Relaxed surfaces of Sc4GeS2 (Cmcm)

Miller indices refer to the conventional cell with roughly a = 3.7 Å, b = 12.0 Å, c = 12.2 Å. A slab's termination, or an adsorbate's site, needn't be the most stable one. Unless it was free, the lattice is the bulk crystal's, which may come from another functional.

A (130) slab (8 Ge, 16 S and 32 Sc atoms), relaxed in RPBE:
56
Lattice="8.2879 0 0 0 12.3169 0 0 0 25.0302" pbc="T T F"
Ge 2.041 9.238 7.386
Sc 4.693 9.238 7.763
S 5.54 6.863 7.939
S 5.54 11.612 7.939
Sc 8.081 7.7 8.106
Sc 8.081 10.776 8.106
S 0.59 0.826 8.463
S 0.59 5.332 8.463
Sc 3.062 6.198 8.539
Sc 3.062 12.278 8.539
Sc 6.39 1.443 9.028
Ge 4.091 3.079 9.004
Sc 6.39 4.716 9.028
Sc 1.331 3.079 9.381
Sc 2.338 9.238 10.197
Ge 7.871 9.238 10.364
Sc 5.479 7.664 10.585
Sc 5.479 10.812 10.585
S 3.006 6.907 10.943
S 3.006 11.568 10.943
Sc 0.533 6.183 11.078
Sc 0.533 12.292 11.078
S 6.349 0.715 11.447
S 6.349 5.443 11.447
Sc 3.874 1.515 11.589
Sc 3.874 4.643 11.589
Sc 7.094 3.079 11.955
Ge 1.554 3.079 12.067
Ge 5.222 9.238 12.963
Sc 7.969 9.238 13.075
Sc 2.901 7.674 13.441
Sc 2.901 10.802 13.441
S 0.427 6.874 13.583
S 0.427 11.602 13.583
Sc 6.243 0.025 13.952
Sc 6.243 6.134 13.952
S 3.77 0.749 14.087
S 3.77 5.41 14.087
Sc 1.297 1.505 14.445
Sc 1.297 4.653 14.445
Ge 7.193 3.079 14.667
Sc 4.438 3.079 14.833
Sc 5.445 9.238 15.649
Sc 0.386 7.601 16.003
Ge 2.685 9.238 16.026
Sc 0.386 10.874 16.003
Sc 3.714 0.039 16.491
Sc 3.714 6.119 16.491
S 6.186 6.985 16.567
S 6.186 11.491 16.567
Sc 6.982 1.541 16.924
Sc 6.982 4.617 16.924
S 1.236 0.705 17.091
S 1.236 5.454 17.091
Sc 2.083 3.079 17.267
Ge 4.734 3.079 17.645

A (130) slab with O added as an adsorbate (8 Ge, 1 O, 16 S and 32 Sc atoms), relaxed in RPBE with the first 28 atoms held:
57
Lattice="8.2879 0 0 0 12.3169 0 0 0 25.0302" pbc="T T F"
Ge 2.041 9.238 6.136
Sc 4.693 9.238 6.513
S 5.54 6.863 6.689
S 5.54 11.612 6.689
Sc 8.081 7.7 6.856
Sc 8.081 10.776 6.856
S 0.59 0.826 7.213
S 0.59 5.332 7.213
Sc 3.062 6.198 7.289
Sc 3.062 12.278 7.289
Sc 6.39 1.443 7.778
Ge 4.091 3.079 7.754
Sc 6.39 4.716 7.778
Sc 1.331 3.079 8.131
Sc 2.338 9.238 8.947
Ge 7.871 9.238 9.114
Sc 5.479 7.664 9.335
Sc 5.479 10.812 9.335
S 3.006 6.907 9.693
S 3.006 11.568 9.693
Sc 0.533 6.183 9.828
Sc 0.533 12.292 9.828
S 6.349 0.715 10.197
S 6.349 5.443 10.197
Sc 3.874 1.515 10.339
Sc 3.874 4.643 10.339
Sc 7.094 3.079 10.705
Ge 1.554 3.079 10.817
Ge 5.234 9.206 11.724
Sc 7.975 9.248 11.818
Sc 2.896 7.67 12.159
Sc 2.938 10.802 12.179
S 0.42 6.87 12.319
S 0.461 11.605 12.34
Sc 6.296 0.081 12.711
Sc 6.207 6.257 12.669
S 3.774 5.413 12.846
S 3.799 0.754 12.863
Sc 1.319 1.509 13.174
Sc 1.3 4.659 13.159
Ge 7.231 3.049 13.463
Sc 4.482 3.099 13.562
Sc 5.47 9.254 14.416
Sc 0.358 7.63 14.704
Ge 2.702 9.125 14.743
Sc 0.422 10.819 14.723
Sc 3.699 6.297 15.189
Sc 3.868 0.325 15.347
S 6.192 6.974 15.347
S 6.229 11.52 15.329
S 1.306 5.557 15.738
S 1.348 0.601 15.757
Sc 7.095 1.599 15.844
Sc 7.034 4.538 15.843
Sc 1.765 3.094 16.153
Ge 4.564 2.939 16.31
O 8.076 3.099 16.788

A (130) slab with O added as an adsorbate (8 Ge, 1 O, 16 S and 32 Sc atoms), relaxed in RPBE with the first 28 atoms held:
57
Lattice="8.2879 0 0 0 12.3169 0 0 0 25.0302" pbc="T T F"
Ge 2.041 9.238 6.136
Sc 4.693 9.238 6.513
S 5.54 6.863 6.689
S 5.54 11.612 6.689
Sc 8.081 7.7 6.856
Sc 8.081 10.776 6.856
S 0.59 0.826 7.213
S 0.59 5.332 7.213
Sc 3.062 6.198 7.289
Sc 3.062 12.278 7.289
Sc 6.39 1.443 7.778
Ge 4.091 3.079 7.754
Sc 6.39 4.716 7.778
Sc 1.331 3.079 8.131
Sc 2.338 9.238 8.947
Ge 7.871 9.238 9.114
Sc 5.479 7.664 9.335
Sc 5.479 10.812 9.335
S 3.006 6.907 9.693
S 3.006 11.568 9.693
Sc 0.533 6.183 9.828
Sc 0.533 12.292 9.828
S 6.349 0.715 10.197
S 6.349 5.443 10.197
Sc 3.874 1.515 10.339
Sc 3.874 4.643 10.339
Sc 7.094 3.079 10.705
Ge 1.554 3.079 10.817
Ge 5.192 9.231 11.695
Sc 7.925 9.242 11.927
Sc 2.886 7.661 12.177
Sc 2.91 10.812 12.195
S 0.409 6.844 12.311
S 0.438 11.633 12.324
Sc 6.295 0.24 12.737
Sc 6.265 5.938 12.734
S 3.782 0.757 12.847
S 3.756 5.408 12.851
Sc 1.317 1.53 13.23
Sc 1.296 4.639 13.225
Ge 7.185 3.088 13.423
Sc 4.428 3.089 13.616
O 7.66 9.241 14.124
Sc 5.562 9.239 14.351
Sc 0.403 7.581 14.698
Sc 0.461 10.863 14.706
Ge 2.748 9.163 14.778
Sc 3.644 6.258 15.216
Sc 3.769 0.187 15.291
S 6.165 11.552 15.348
S 6.132 6.911 15.36
Sc 7.065 1.545 15.693
Sc 6.99 4.583 15.719
S 1.285 0.71 15.895
S 1.242 5.442 15.894
Sc 2.123 3.091 16.074
Ge 4.774 2.953 16.424
